Relaxed crystal structures

LiRh3 (P-6m2), relaxed in r2SCAN:
{"group": "P-6m2", "cell": {"a": 2.678, "c": 8.79}, "sites": [["Li", "1a", 0, 0, 0], ["Rh", "2h", "1/3", "2/3", 0.2513], ["Rh", "1f", "2/3", "1/3", 0.5]]}

LiRu2Rh2 (R-3m), relaxed in r2SCAN:
{"group": "R-3m", "cell": {"a": 2.695, "c": 32.361}, "sites": [["Li", "3a", 0, 0, 0], ["Ru", "6c", 0, 0, 0.135], ["Rh", "6c", 0, 0, 0.2651]]}

LiRe2Rh3 (P-6m2), relaxed in r2SCAN:
{"group": "P-6m2", "cell": {"a": 2.726, "c": 13.02}, "sites": [["Li", "1a", 0, 0, 0], ["Rh", "2h", "1/3", "2/3", 0.1689], ["Re", "2g", 0, 0, 0.3325], ["Rh", "1d", "1/3", "2/3", 0.5]]}

LiOs2Rh2 (R-3m), relaxed in r2SCAN:
{"group": "R-3m", "cell": {"a": 2.716, "c": 32.555}, "sites": [["Li", "3a", 0, 0, 0], ["Os", "6c", 0, 0, 0.1347], ["Rh", "6c", 0, 0, 0.2653]]}

Li2Rh2PdZn (P-6m2), relaxed in r2SCAN:
{"group": "P-6m2", "cell": {"a": 2.74, "c": 12.453}, "sites": [["Zn", "1a", 0, 0, 0], ["Rh", "2h", "1/3", "2/3", 0.1635], ["Li", "2g", 0, 0, 0.3321], ["Pd", "1d", "1/3", "2/3", 0.5]]}

Li2Rh2PdZn (P4/mmm), relaxed in r2SCAN:
{"group": "P4/mmm", "cell": {"a": 2.973, "c": 8.735}, "sites": [["Zn", "1a", 0, 0, 0], ["Rh", "2h", 0.5, 0.5, 0.1681], ["Li", "2g", 0, 0, 0.3343], ["Pd", "1d", 0.5, 0.5, 0.5]]}

LiRhCu (P3m1), relaxed in PBE:
{"group": "P3m1", "cell": {"a": 2.649, "c": 12.957}, "sites": [["Li", "1a", 0, 0, 0], ["Rh", "1b", "1/3", "2/3", 0.1639], ["Li", "1a", 0, 0, 0.3327], ["Rh", "1b", "1/3", "2/3", 0.5022], ["Cu", "1a", 0, 0, 0.6694], ["Cu", "1b", "1/3", "2/3", 0.8285]]}

LiMgRh3Zn (P-6), relaxed in PBE:
{"group": "P-6", "cell": {"a": 4.84, "c": 4.205}, "sites": [["Zn", "1a", 0, 0, 0], ["Li", "1c", "1/3", "2/3", 0], ["Mg", "1e", "2/3", "1/3", 0], ["Rh", "3k", 0.3136, 0.9797, 0.5]]}

LiMgRh3Cd (P-6), relaxed in PBE:
{"group": "P-6", "cell": {"a": 4.911, "c": 4.357}, "sites": [["Cd", "1a", 0, 0, 0], ["Li", "1c", "1/3", "2/3", 0], ["Mg", "1e", "2/3", "1/3", 0], ["Rh", "3k", 0.3513, 0.9931, 0.5]]}

LiMgRh3Zn (P-6), relaxed in r2SCAN:
{"group": "P-6", "cell": {"a": 4.807, "c": 4.145}, "sites": [["Zn", "1a", 0, 0, 0], ["Li", "1c", "1/3", "2/3", 0], ["Mg", "1e", "2/3", "1/3", 0], ["Rh", "3k", 0.3124, 0.9788, 0.5]]}

LiRu2Rh2 (R3m), relaxed in r2SCAN:
{"group": "R3m", "cell": {"a": 2.697, "c": 32.269}, "sites": [["Li", "3a", 0, 0, 0], ["Rh", "3a", 0, 0, 0.7347], ["Ru", "3a", 0, 0, 0.4683], ["Ru", "3a", 0, 0, 0.865], ["Rh", "3a", 0, 0, 0.5986]]}

LiTcRu2Rh2 (P-6m2), relaxed in r2SCAN:
{"group": "P-6m2", "cell": {"a": 2.703, "c": 12.939}, "sites": [["Li", "1a", 0, 0, 0], ["Rh", "2h", "1/3", "2/3", 0.169], ["Ru", "2g", 0, 0, 0.3363], ["Tc", "1d", "1/3", "2/3", 0.5]]}

VRh (Cmmm), relaxed in PBE:
{"group": "Cmmm", "cell": {"a": 5.831, "b": 6.706, "c": 2.791}, "sites": [["V", "4g", 0.2963, 0, 0], ["Rh", "4j", 0, 0.2144, 0.5]]}
